Relaxed structures from a DFT study of AlEt3 adsorbed on bare Co(0001)

They can include metastable forms and reference structures, such as a clean host or a free molecule. Learned potentials proposed many of the starting structures, and made any amorphous part.

A slab (AlC6Co64H15, net moment 115.4 μB), relaxed in r2SCAN+rVV10 with the first 32 atoms held:
86
Lattice="9.8533 0 0 -4.9267 8.5332 0 0 0 27" pbc="T T F"
Co 0 1.422 5
Co 2.463 1.422 5
Co 4.927 1.422 5
Co 7.39 1.422 5
Co -1.232 3.555 5
Co 1.232 3.555 5
Co 3.695 3.555 5
Co 6.158 3.555 5
Co -2.463 5.689 5
Co 0 5.689 5
Co 2.463 5.689 5
Co 4.927 5.689 5
Co -3.695 7.822 5
Co -1.232 7.822 5
Co 1.232 7.822 5
Co 3.695 7.822 5
Co 1.232 0.711 7.001
Co 3.695 0.711 7.001
Co 6.158 0.711 7.001
Co 8.622 0.711 7.001
Co 0 2.844 7.001
Co 2.463 2.844 7.001
Co 4.927 2.844 7.001
Co 7.39 2.844 7.001
Co -1.232 4.978 7.001
Co 1.232 4.978 7.001
Co 3.695 4.978 7.001
Co 6.158 4.978 7.001
Co -2.463 7.111 7.001
Co 0 7.111 7.001
Co 2.463 7.111 7.001
Co 4.927 7.111 7.001
Co 7.343 1.443 9.039
Co 3.653 3.583 9.043
Co 6.111 3.583 9.041
Co -0.054 5.72 9.049
Co 2.418 5.711 9.03
Co 2.415 1.438 9.052
Co 4.88 1.447 9.058
Co -0.035 1.461 9.093
Co -1.264 3.575 9.078
Co 1.167 3.572 9.067
Co -2.506 5.72 9.068
Co 4.879 5.734 9.103
Co -3.744 7.844 9.101
Co -1.284 7.841 9.068
Co 1.185 7.846 9.055
Co 3.674 7.838 9.081
Co 8.547 0.739 10.949
Co 1.206 0.742 11.035
Co 3.677 0.749 10.965
Co 6.117 0.725 10.979
Co 2.432 2.859 10.966
Co 4.868 2.869 10.983
Co 7.338 2.868 10.957
Co -1.258 5.006 10.98
Co 1.199 5.018 10.96
Co 3.626 4.975 10.978
Co 6.125 4.96 10.966
Co -2.49 7.118 11.048
Co -0.035 7.12 10.986
Co 2.409 7.117 10.957
Co -0.039 2.87 11.114
Co 4.878 7.125 11.178
C -3.66 7.867 12.717
H 4.238 6.736 12.9
H 1.372 0.401 13.01
H -2.684 7.41 13.004
H -0.951 2.206 13.131
Al 1.381 3.713 13.083
C 5.062 7.222 13.514
H 4.493 4.102 13.67
C -0.298 2.82 13.775
H -1.659 4.516 13.789
H 5.423 6.404 14.139
H 4.527 7.955 14.12
H 0.138 2.097 14.483
C -1.157 3.858 14.507
H 4.013 2.709 14.611
C 3.965 3.802 14.583
C 2.519 4.309 14.593
H 2.509 5.406 14.605
H -1.935 3.391 15.119
H -0.56 4.497 15.165
H 4.542 4.177 15.435
H 2.021 3.997 15.52

A slab (AlC6Co64H15, net moment 115.3 μB), relaxed in r2SCAN+rVV10 with the first 32 atoms held:
86
Lattice="9.8533 0 0 -4.9267 8.5332 0 0 0 27" pbc="T T F"
Co 0 1.422 5
Co 2.463 1.422 5
Co 4.927 1.422 5
Co 7.39 1.422 5
Co -1.232 3.555 5
Co 1.232 3.555 5
Co 3.695 3.555 5
Co 6.158 3.555 5
Co -2.463 5.689 5
Co 0 5.689 5
Co 2.463 5.689 5
Co 4.927 5.689 5
Co -3.695 7.822 5
Co -1.232 7.822 5
Co 1.232 7.822 5
Co 3.695 7.822 5
Co 1.232 0.711 7.001
Co 3.695 0.711 7.001
Co 6.158 0.711 7.001
Co 8.622 0.711 7.001
Co 0 2.844 7.001
Co 2.463 2.844 7.001
Co 4.927 2.844 7.001
Co 7.39 2.844 7.001
Co -1.232 4.978 7.001
Co 1.232 4.978 7.001
Co 3.695 4.978 7.001
Co 6.158 4.978 7.001
Co -2.463 7.111 7.001
Co 0 7.111 7.001
Co 2.463 7.111 7.001
Co 4.927 7.111 7.001
Co 4.887 1.442 9.045
Co 6.117 3.579 9.041
Co -0.052 5.713 9.042
Co 2.423 5.715 9.036
Co -0.037 1.44 9.061
Co 7.35 1.443 9.051
Co 2.413 1.455 9.085
Co -1.276 3.581 9.055
Co 1.206 3.567 9.066
Co 3.641 3.574 9.075
Co -2.498 5.714 9.074
Co 4.885 5.73 9.093
Co -3.738 7.842 9.091
Co -1.28 7.838 9.055
Co 1.192 7.843 9.056
Co 3.676 7.837 9.093
Co 3.691 0.726 10.941
Co 1.169 0.738 11.028
Co 6.125 0.722 10.979
Co 8.558 0.76 10.971
Co -0.042 2.869 10.989
Co 4.906 2.866 10.956
Co 7.371 2.866 10.98
Co -1.249 4.986 10.995
Co 1.186 5.017 10.953
Co 3.636 4.992 10.974
Co 6.128 4.958 10.965
Co -2.492 7.117 11.033
Co -0.033 7.115 10.971
Co 2.413 7.118 10.974
Co 2.429 2.85 11.103
Co 4.882 7.124 11.169
C -3.63 7.871 12.702
H 4.265 6.771 12.944
H 1.386 0.41 12.983
H -2.643 7.435 12.983
Al 1.179 3.842 13.085
H 3.277 2.012 13.153
C 5.119 7.219 13.534
H 4.404 4.146 13.656
H -1.702 5.14 13.678
C 2.746 2.753 13.771
H -0.555 6.431 14.015
H 5.504 6.383 14.119
H 4.627 7.942 14.186
C 3.78 3.676 14.424
C -0.967 5.497 14.412
H 2.221 2.147 14.528
C 0.129 4.46 14.64
H 3.318 4.482 15.004
H 4.45 3.132 15.098
H -0.306 3.544 15.065
H -1.516 5.738 15.329
H 0.841 4.818 15.395

A slab (AlC6Co64H15, net moment 115.7 μB), relaxed in r2SCAN+rVV10 with the first 32 atoms held:
86
Lattice="9.8533 0 0 -4.9267 8.5332 0 0 0 27" pbc="T T F"
Co 0 1.422 5
Co 2.463 1.422 5
Co 4.927 1.422 5
Co 7.39 1.422 5
Co -1.232 3.555 5
Co 1.232 3.555 5
Co 3.695 3.555 5
Co 6.158 3.555 5
Co -2.463 5.689 5
Co 0 5.689 5
Co 2.463 5.689 5
Co 4.927 5.689 5
Co -3.695 7.822 5
Co -1.232 7.822 5
Co 1.232 7.822 5
Co 3.695 7.822 5
Co 1.232 0.711 7.001
Co 3.695 0.711 7.001
Co 6.158 0.711 7.001
Co 8.622 0.711 7.001
Co 0 2.844 7.001
Co 2.463 2.844 7.001
Co 4.927 2.844 7.001
Co 7.39 2.844 7.001
Co -1.232 4.978 7.001
Co 1.232 4.978 7.001
Co 3.695 4.978 7.001
Co 6.158 4.978 7.001
Co -2.463 7.111 7.001
Co 0 7.111 7.001
Co 2.463 7.111 7.001
Co 4.927 7.111 7.001
Co -0.037 1.45 9.044
Co -2.497 5.707 9.042
Co 2.421 5.708 9.046
Co 2.428 1.44 9.062
Co 4.888 1.444 9.1
Co 7.326 1.437 9.081
Co -1.272 3.58 9.053
Co 1.192 3.579 9.05
Co 3.662 3.578 9.062
Co 6.106 3.569 9.054
Co -0.041 5.711 9.053
Co 4.888 5.735 9.083
Co -3.753 7.835 9.08
Co 3.679 7.832 9.075
Co -1.269 7.86 9.053
Co 1.189 7.869 9.083
Co 8.589 0.75 10.938
Co 2.417 7.119 10.942
Co 1.212 0.725 10.978
Co 3.646 0.71 11.041
Co -0.035 2.859 10.973
Co 2.404 2.879 10.956
Co 4.902 2.885 11.044
Co 7.381 2.896 10.966
Co -1.285 5.01 11.004
Co 1.203 5.001 10.975
Co 3.676 4.985 10.981
Co 6.134 4.982 10.972
Co -2.48 7.129 10.966
Co -0.048 7.093 10.966
Co 6.123 0.731 11.176
Co 4.885 7.137 11.165
C 4.806 1.477 12.717
H 6.779 0.401 12.922
H 3.822 1.036 12.999
H 4.71 2.55 13.001
H 3.777 7.58 12.977
Al -3.574 6.326 13.063
C 5.918 0.82 13.53
H -0.676 5.132 13.734
C 4.611 7.325 13.659
H 0.448 0.828 13.774
H -1.797 3.828 14.06
H 0.626 8.494 14.094
H 6.406 1.533 14.196
H 4.165 6.557 14.308
C 0.076 0.047 14.446
C -1.418 4.775 14.459
C -2.537 5.794 14.66
H 9.082 0.471 14.997
H -2.124 6.72 15.084
H -4.062 8.375 15.175
H -0.881 4.55 15.386
H 6.596 5.434 15.407

A slab (AlC6Co64H15, net moment 115.1 μB), relaxed in r2SCAN+rVV10 with the first 32 atoms held:
86
Lattice="9.8533 0 0 -4.9267 8.5332 0 0 0 27" pbc="T T F"
Co 0 1.422 5
Co 2.463 1.422 5
Co 4.927 1.422 5
Co 7.39 1.422 5
Co -1.232 3.555 5
Co 1.232 3.555 5
Co 3.695 3.555 5
Co 6.158 3.555 5
Co -2.463 5.689 5
Co 0 5.689 5
Co 2.463 5.689 5
Co 4.927 5.689 5
Co -3.695 7.822 5
Co -1.232 7.822 5
Co 1.232 7.822 5
Co 3.695 7.822 5
Co 1.232 0.711 7.001
Co 3.695 0.711 7.001
Co 6.158 0.711 7.001
Co 8.622 0.711 7.001
Co 0 2.844 7.001
Co 2.463 2.844 7.001
Co 4.927 2.844 7.001
Co 7.39 2.844 7.001
Co -1.232 4.978 7.001
Co 1.232 4.978 7.001
Co 3.695 4.978 7.001
Co 6.158 4.978 7.001
Co -2.463 7.111 7.001
Co 0 7.111 7.001
Co 2.463 7.111 7.001
Co 4.927 7.111 7.001
Co -1.285 3.586 9.028
Co 4.885 5.711 9.049
Co 1.184 7.85 9.04
Co -0.015 1.421 9.061
Co 7.363 1.444 9.059
Co 2.402 1.457 9.101
Co 4.891 1.454 9.057
Co 1.224 3.571 9.059
Co 3.656 3.565 9.107
Co 6.11 3.567 9.065
Co -2.499 5.724 9.066
Co -0.034 5.702 9.058
Co 2.419 5.713 9.054
Co -3.723 7.848 9.106
Co -1.277 7.838 9.058
Co 3.652 7.849 9.055
Co 3.685 0.719 10.928
Co -0.057 2.879 10.913
Co 6.136 4.99 10.949
Co 6.148 0.722 10.963
Co 8.605 0.759 10.999
Co 7.368 2.867 10.981
Co -1.264 4.987 10.981
Co 1.18 4.969 10.992
Co 3.647 5.02 10.985
Co -0.013 7.116 10.963
Co 2.424 7.135 10.958
Co 4.865 7.122 10.982
Co 4.891 2.851 11.061
Co -2.482 7.141 11.064
Co 1.214 0.68 11.173
Co 2.469 2.867 11.178
Al 0.828 2.301 12.94
H 4.818 2.841 12.857
C 3.687 2.998 12.902
H -2.474 7.264 12.865
C -3.221 8.127 12.92
H 3.753 5.173 13.192
H 4.927 6.794 13.196
H 2.311 0.269 13.543
H 3.428 2.114 13.501
C 3.498 4.26 13.749
C 5.464 7.58 13.745
H 4.721 8.343 13.983
H 2.463 4.391 14.068
H 4.136 4.251 14.641
H -4.048 7.124 14.683
H -1.191 3.69 14.783
H 0.262 4.666 14.833
C 0.643 2.505 14.885
C -0.192 3.75 15.222
H 0.164 1.613 15.302
H 1.629 2.563 15.357
H -0.312 3.878 16.302

A slab (AlC6Co64H15, net moment 115.2 μB), relaxed in r2SCAN+rVV10 with the first 32 atoms held:
86
Lattice="9.8533 0 0 -4.9267 8.5332 0 0 0 27" pbc="T T F"
Co 0 1.422 5
Co 2.463 1.422 5
Co 4.927 1.422 5
Co 7.39 1.422 5
Co -1.232 3.555 5
Co 1.232 3.555 5
Co 3.695 3.555 5
Co 6.158 3.555 5
Co -2.463 5.689 5
Co 0 5.689 5
Co 2.463 5.689 5
Co 4.927 5.689 5
Co -3.695 7.822 5
Co -1.232 7.822 5
Co 1.232 7.822 5
Co 3.695 7.822 5
Co 1.232 0.711 7.001
Co 3.695 0.711 7.001
Co 6.158 0.711 7.001
Co 8.622 0.711 7.001
Co 0 2.844 7.001
Co 2.463 2.844 7.001
Co 4.927 2.844 7.001
Co 7.39 2.844 7.001
Co -1.232 4.978 7.001
Co 1.232 4.978 7.001
Co 3.695 4.978 7.001
Co 6.158 4.978 7.001
Co -2.463 7.111 7.001
Co 0 7.111 7.001
Co 2.463 7.111 7.001
Co 4.927 7.111 7.001
Co 6.11 3.585 9.049
Co -2.51 5.72 9.047
Co -0.039 5.716 9.044
Co -3.741 7.845 9.043
Co 1.186 7.843 9.048
Co 4.884 1.449 9.061
Co 7.348 1.443 9.051
Co -0.044 1.465 9.076
Co 2.428 1.465 9.065
Co -1.258 3.577 9.074
Co 1.191 3.554 9.108
Co 3.65 3.583 9.108
Co 2.428 5.71 9.065
Co 4.866 5.714 9.077
Co -1.279 7.853 9.055
Co 3.652 7.854 9.057
Co 7.343 2.862 10.948
Co 1.205 0.73 10.96
Co 3.65 0.722 10.979
Co 6.135 0.719 10.967
Co 8.598 0.722 10.991
Co 4.926 2.844 11.002
Co -1.284 5.025 10.956
Co 1.174 5.02 10.953
Co 6.123 5.015 10.965
Co -2.515 7.149 10.978
Co -0.04 7.141 10.976
Co 2.43 7.144 10.976
Co 4.895 7.137 10.988
Co -0.067 2.885 11.117
Co 2.476 2.878 11.126
Co 3.63 4.999 11.075
H -1.12 3.507 12.899
H 3.404 4.772 12.906
C 3.157 3.664 12.968
Al 1.248 2.083 13.088
H 5.264 3.01 13.071
C -0.331 3.233 13.634
C 4.34 2.998 13.681
H 2.354 3.812 13.721
H 0.526 5.238 13.764
H 4.141 1.956 13.927
H -4.407 7.695 13.95
H 2.703 0.337 14.308
H -0.859 2.512 14.275
C 0.035 4.501 14.411
C 1.767 0.851 14.546
H 4.603 3.532 14.602
H -0.849 4.992 14.829
C -4.253 8.343 14.82
H 9.561 0.272 15.045
H 0.712 4.288 15.244
H 1.96 1.439 15.454
H -4.001 7.697 15.667

The free adsorbate (AlC6H15), relaxed in r2SCAN+rVV10:
22
AlC6H15
Al -0.004 -0.004 -0.026
C -1.963 2.234 -0.121
C -1.832 0.711 0.01
H -3.004 2.568 -0.107
H -1.448 2.752 0.691
H -1.521 2.596 -1.052
H -2.405 0.217 -0.787
H -2.322 0.369 0.931
C 2.907 0.565 -0.27
C 1.515 1.208 -0.3
H 3.008 -0.212 -1.031
H 3.708 1.289 -0.442
H 3.108 0.087 0.692
H 1.456 2.012 0.446
H 1.365 1.729 -1.255
C -0.934 -2.787 0.487
C 0.304 -1.931 0.188
H -1.413 -2.487 1.421
H -1.689 -2.69 -0.296
H -0.697 -3.851 0.576
H 0.797 -2.295 -0.724
H 1.061 -2.079 0.969

A slab (AlC6Co64H15, net moment 103.3 μB), relaxed in rev-vdW-DF2 with the first 32 atoms held:
86
Lattice="9.8918 0 0 -4.9459 8.5665 0 0 0 27.1053" pbc="T T F"
Co 0 1.428 5.019
Co 2.473 1.428 5.019
Co 4.946 1.428 5.019
Co 7.419 1.428 5.019
Co -1.237 3.569 5.019
Co 1.237 3.569 5.019
Co 3.709 3.569 5.019
Co 6.182 3.569 5.019
Co -2.473 5.711 5.019
Co 0 5.711 5.019
Co 2.473 5.711 5.019
Co 4.946 5.711 5.019
Co -3.709 7.853 5.019
Co -1.237 7.853 5.019
Co 1.237 7.853 5.019
Co 3.709 7.853 5.019
Co 1.237 0.714 7.028
Co 3.709 0.714 7.028
Co 6.182 0.714 7.028
Co 8.656 0.714 7.028
Co 0 2.855 7.028
Co 2.473 2.855 7.028
Co 4.946 2.855 7.028
Co 7.419 2.855 7.028
Co -1.237 4.997 7.028
Co 1.237 4.997 7.028
Co 3.709 4.997 7.028
Co 6.182 4.997 7.028
Co -2.473 7.139 7.028
Co 0 7.139 7.028
Co 2.473 7.139 7.028
Co 4.946 7.139 7.028
Co 7.425 1.428 9.039
Co -1.234 3.566 9.047
Co 3.717 7.842 9.049
Co 0.018 1.415 9.079
Co 2.468 1.429 9.091
Co 4.95 1.44 9.084
Co 1.253 3.566 9.054
Co 3.725 3.561 9.101
Co 6.179 3.558 9.094
Co -2.466 5.707 9.054
Co 0.007 5.707 9.063
Co 2.486 5.704 9.069
Co 4.948 5.703 9.073
Co -1.226 7.849 9.054
Co 1.245 7.846 9.065
Co -3.703 7.859 9.078
Co 3.724 0.678 10.98
Co 6.205 0.699 10.989
Co 8.632 0.692 10.982
Co 7.461 2.838 10.996
Co 0.012 2.878 10.976
Co -1.227 4.982 11.007
Co 1.214 5.008 10.989
Co 6.222 5.014 10.99
Co -2.46 7.124 10.986
Co 0.01 7.136 11.006
Co 2.483 7.142 11.008
Co 4.939 7.141 11
Co 1.232 0.709 11.115
Co 2.465 2.864 11.051
Co 3.724 5.012 11.059
Co 4.96 2.851 11.158
C 3.664 3.621 12.698
H 5.631 2.493 12.879
H 2.676 3.175 12.996
H 3.566 4.708 12.983
H 2.233 0.254 13.082
Al -0.247 1.563 13.068
C 4.793 2.972 13.5
C 1.38 0.528 13.743
H -2.013 4.151 13.706
H 5.505 7.072 13.795
H 4.427 2.141 14.12
H 5.328 3.707 14.12
H 1.808 1.285 14.434
C -4.031 7.842 14.501
H 7.629 1.764 14.626
C -1.288 2.284 14.61
C -1.5 3.804 14.621
H -0.545 4.352 14.66
H -3.216 7.391 15.092
H 5.03 8.058 15.192
H -0.761 1.968 15.53
H -2.104 4.135 15.484

A slab (AlC6Co64H15, net moment 105.4 μB), relaxed in vdW-DF2 with the first 32 atoms held:
86
Lattice="10.2031 0 0 -5.1016 8.8362 0 0 0 27.9585" pbc="T T F"
Co 0 1.472 5.178
Co 2.55 1.472 5.178
Co 5.102 1.472 5.178
Co 7.652 1.472 5.178
Co -1.276 3.681 5.178
Co 1.276 3.681 5.178
Co 3.826 3.681 5.178
Co 6.377 3.681 5.178
Co -2.55 5.891 5.178
Co 0 5.891 5.178
Co 2.55 5.891 5.178
Co 5.102 5.891 5.178
Co -3.826 8.1 5.178
Co -1.276 8.1 5.178
Co 1.276 8.1 5.178
Co 3.826 8.1 5.178
Co 1.276 0.736 7.249
Co 3.826 0.736 7.249
Co 6.377 0.736 7.249
Co 8.928 0.736 7.249
Co 0 2.945 7.249
Co 2.55 2.945 7.249
Co 5.102 2.945 7.249
Co 7.652 2.945 7.249
Co -1.276 5.155 7.249
Co 1.276 5.155 7.249
Co 3.826 5.155 7.249
Co 6.377 5.155 7.249
Co -2.55 7.363 7.249
Co 0 7.363 7.249
Co 2.55 7.363 7.249
Co 5.102 7.363 7.249
Co 5.118 1.466 9.345
Co 7.667 1.466 9.348
Co -1.258 3.68 9.348
Co 6.388 3.679 9.346
Co 0.013 5.882 9.347
Co 2.563 5.889 9.345
Co 5.114 5.883 9.349
Co -3.812 8.097 9.348
Co -1.265 8.097 9.343
Co 0.017 1.469 9.356
Co 2.562 1.499 9.393
Co 1.312 3.66 9.394
Co 3.81 3.658 9.393
Co -2.537 5.886 9.358
Co 1.288 8.094 9.351
Co 3.838 8.095 9.352
Co 3.844 0.728 11.333
Co 6.396 0.728 11.343
Co 8.937 0.73 11.348
Co 5.123 2.937 11.336
Co 7.664 2.94 11.339
Co -1.262 5.148 11.349
Co 1.281 5.161 11.334
Co 3.839 5.162 11.332
Co 6.389 5.152 11.349
Co -2.54 7.363 11.341
Co 0.011 7.364 11.346
Co 2.56 7.363 11.347
Co 5.111 7.359 11.348
Co 1.284 0.729 11.364
Co 0 2.931 11.361
Co 2.546 2.951 11.741
Al 1.075 2.081 13.696
H 3.162 4.386 13.745
H 5.125 2.872 13.821
C 2.979 3.319 13.904
H -0.746 5.014 13.874
H 5.009 7.838 14.1
H -2.773 8.612 14.166
C 4.254 2.629 14.44
H 4.168 1.541 14.463
H -1.352 2.627 14.451
C 1.545 0.362 14.657
C -0.377 3.03 14.749
H 2.256 3.374 14.744
C -0.455 4.571 14.834
C -4.757 8.282 15.002
H 0.505 5.02 15.109
H 4.484 2.968 15.457
H 4.645 8.831 15.508
H 1.994 0.729 15.595
H -1.194 4.903 15.571
H 5.741 7.455 15.656
H -0.195 2.629 15.759

The free adsorbate (AlC6H15), relaxed in rev-vdW-DF2:
22
AlC6H15
Al 0.005 0.003 0.01
C -2.392 -0.86 1.579
C -1.011 -1.311 1.078
H -2.902 -1.638 2.17
H -2.321 0.034 2.216
H -3.061 -0.599 0.744
H -1.108 -2.237 0.48
H -0.378 -1.615 1.934
C 0.098 2.742 -1.192
C -0.749 1.798 -0.324
H 0.276 2.32 -2.194
H -0.378 3.725 -1.336
H 1.088 2.924 -0.748
H -0.953 2.268 0.657
H -1.753 1.671 -0.769
C 2.279 -1.894 -0.418
C 1.777 -0.473 -0.719
H 2.357 -2.076 0.665
H 1.594 -2.659 -0.816
H 3.272 -2.092 -0.852
H 1.753 -0.303 -1.812
H 2.508 0.272 -0.352

The free adsorbate (AlC6H15), relaxed in vdW-DF2:
22
AlC6H15
Al 0.006 0.005 0.014
C -2.411 -0.866 1.586
C -1.014 -1.32 1.087
H -2.913 -1.643 2.172
H -2.341 0.023 2.218
H -3.071 -0.613 0.752
H -1.114 -2.241 0.496
H -0.395 -1.618 1.946
C 0.099 2.76 -1.203
C -0.754 1.81 -0.319
H 0.266 2.337 -2.197
H -0.377 3.735 -1.34
H 1.084 2.938 -0.764
H -0.948 2.287 0.652
H -1.752 1.69 -0.764
C 2.293 -1.909 -0.422
C 1.789 -0.473 -0.724
H 2.372 -2.087 0.654
H 1.612 -2.665 -0.82
H 3.28 -2.1 -0.855
H 1.767 -0.31 -1.811
H 2.521 0.26 -0.357

A slab (AlC6Co64H15, net moment 103 μB), relaxed in rev-vdW-DF2 with the first 32 atoms held:
86
Lattice="9.8918 0 0 -4.9459 8.5665 0 0 0 27.1053" pbc="T T F"
Co 0 1.428 5.019
Co 2.473 1.428 5.019
Co 4.946 1.428 5.019
Co 7.419 1.428 5.019
Co -1.237 3.569 5.019
Co 1.237 3.569 5.019
Co 3.709 3.569 5.019
Co 6.182 3.569 5.019
Co -2.473 5.711 5.019
Co 0 5.711 5.019
Co 2.473 5.711 5.019
Co 4.946 5.711 5.019
Co -3.709 7.853 5.019
Co -1.237 7.853 5.019
Co 1.237 7.853 5.019
Co 3.709 7.853 5.019
Co 1.237 0.714 7.028
Co 3.709 0.714 7.028
Co 6.182 0.714 7.028
Co 8.656 0.714 7.028
Co 0 2.855 7.028
Co 2.473 2.855 7.028
Co 4.946 2.855 7.028
Co 7.419 2.855 7.028
Co -1.237 4.997 7.028
Co 1.237 4.997 7.028
Co 3.709 4.997 7.028
Co 6.182 4.997 7.028
Co -2.473 7.139 7.028
Co 0 7.139 7.028
Co 2.473 7.139 7.028
Co 4.946 7.139 7.028
Co 0.011 1.428 9.056
Co 2.484 1.419 9.068
Co 4.955 1.421 9.097
Co 7.41 1.418 9.078
Co -1.23 3.565 9.056
Co 1.241 3.567 9.059
Co 3.722 3.563 9.068
Co 6.175 3.557 9.058
Co -2.465 5.706 9.052
Co 0.007 5.707 9.058
Co 2.477 5.701 9.058
Co 4.953 5.723 9.076
Co -3.716 7.84 9.078
Co 3.728 7.841 9.068
Co -1.23 7.864 9.059
Co 1.241 7.864 9.081
Co 1.25 0.711 10.998
Co 8.667 0.73 10.966
Co 0.002 2.853 11
Co 2.448 2.869 10.982
Co 7.444 2.881 10.988
Co -1.246 5.003 11.016
Co 1.239 4.996 11.003
Co 3.721 4.984 10.998
Co 6.194 4.976 10.985
Co -2.451 7.135 10.988
Co -0.01 7.103 10.99
Co 2.466 7.12 10.971
Co 3.701 0.694 11.059
Co 6.186 0.711 11.149
Co 4.957 2.869 11.059
Co 4.941 7.142 11.125
C 4.861 1.468 12.695
H 6.832 0.365 12.905
H 3.868 1.019 12.983
H 4.759 2.553 12.984
H 3.823 7.554 12.991
Al -3.56 6.306 13.068
C 5.979 0.817 13.515
H -0.659 5.047 13.749
C 4.655 7.299 13.688
H 0.452 0.784 13.836
H -1.81 3.751 14.082
H 0.659 8.539 14.111
H 6.486 1.55 14.162
H 4.213 6.507 14.326
C -1.416 4.703 14.477
C -4.863 8.548 14.498
C -2.524 5.74 14.67
H 9.111 0.388 15.052
H -2.102 6.667 15.104
H -4.072 8.342 15.236
H -0.882 4.475 15.416
H 6.624 5.384 15.408

A slab (AlC6Co64H15, net moment 105.1 μB), relaxed in vdW-DF2 with the first 32 atoms held:
86
Lattice="10.2031 0 0 -5.1016 8.8362 0 0 0 27.9585" pbc="T T F"
Co 0 1.472 5.178
Co 2.55 1.472 5.178
Co 5.102 1.472 5.178
Co 7.652 1.472 5.178
Co -1.276 3.681 5.178
Co 1.276 3.681 5.178
Co 3.826 3.681 5.178
Co 6.377 3.681 5.178
Co -2.55 5.891 5.178
Co 0 5.891 5.178
Co 2.55 5.891 5.178
Co 5.102 5.891 5.178
Co -3.826 8.1 5.178
Co -1.276 8.1 5.178
Co 1.276 8.1 5.178
Co 3.826 8.1 5.178
Co 1.276 0.736 7.249
Co 3.826 0.736 7.249
Co 6.377 0.736 7.249
Co 8.928 0.736 7.249
Co 0 2.945 7.249
Co 2.55 2.945 7.249
Co 5.102 2.945 7.249
Co 7.652 2.945 7.249
Co -1.276 5.155 7.249
Co 1.276 5.155 7.249
Co 3.826 5.155 7.249
Co 6.377 5.155 7.249
Co -2.55 7.363 7.249
Co 0 7.363 7.249
Co 2.55 7.363 7.249
Co 5.102 7.363 7.249
Co 0.009 1.47 9.349
Co 6.385 3.678 9.349
Co 2.558 5.884 9.348
Co 5.111 5.885 9.345
Co -3.817 8.095 9.344
Co -1.268 8.096 9.344
Co 2.563 1.47 9.356
Co 5.133 1.455 9.379
Co 7.641 1.457 9.376
Co -1.266 3.678 9.357
Co 1.286 3.676 9.357
Co 3.835 3.672 9.354
Co -2.542 5.886 9.363
Co 0.01 5.886 9.354
Co 1.285 8.119 9.377
Co 3.836 8.094 9.351
Co 3.824 0.729 11.346
Co 8.944 0.735 11.341
Co 0.007 2.942 11.348
Co 7.655 2.945 11.346
Co 5.108 2.951 11.347
Co 1.281 5.149 11.347
Co 3.844 5.148 11.348
Co 2.559 7.348 11.341
Co -0.001 7.364 11.341
Co 5.119 7.352 11.342
Co 1.288 0.723 11.352
Co 2.558 2.941 11.359
Co 6.388 5.147 11.376
Co -1.284 5.162 11.385
Co -2.539 7.363 11.369
Co 6.393 0.726 11.618
Al -2.649 6.008 13.612
C 6.346 0.724 13.687
H 5.386 0.269 13.942
H 6.295 1.783 13.954
H 8.471 0.468 14.193
H -0.193 5.144 14.17
H 2.451 7.794 14.19
H 5.149 6.798 14.292
C 7.498 0.026 14.425
H -1.574 3.044 14.425
H 1.403 0.104 14.473
C -1.153 5.184 14.691
C 6.123 6.794 14.792
C -1.512 3.776 15.237
C -3.747 8.224 15.3
H 7.354 0.113 15.511
H -1.018 5.885 15.529
H 6.029 6.112 15.649
H 7.727 3.769 15.757
H -2.783 8.258 15.818
H -0.759 3.412 15.944
H -4.506 8.588 16
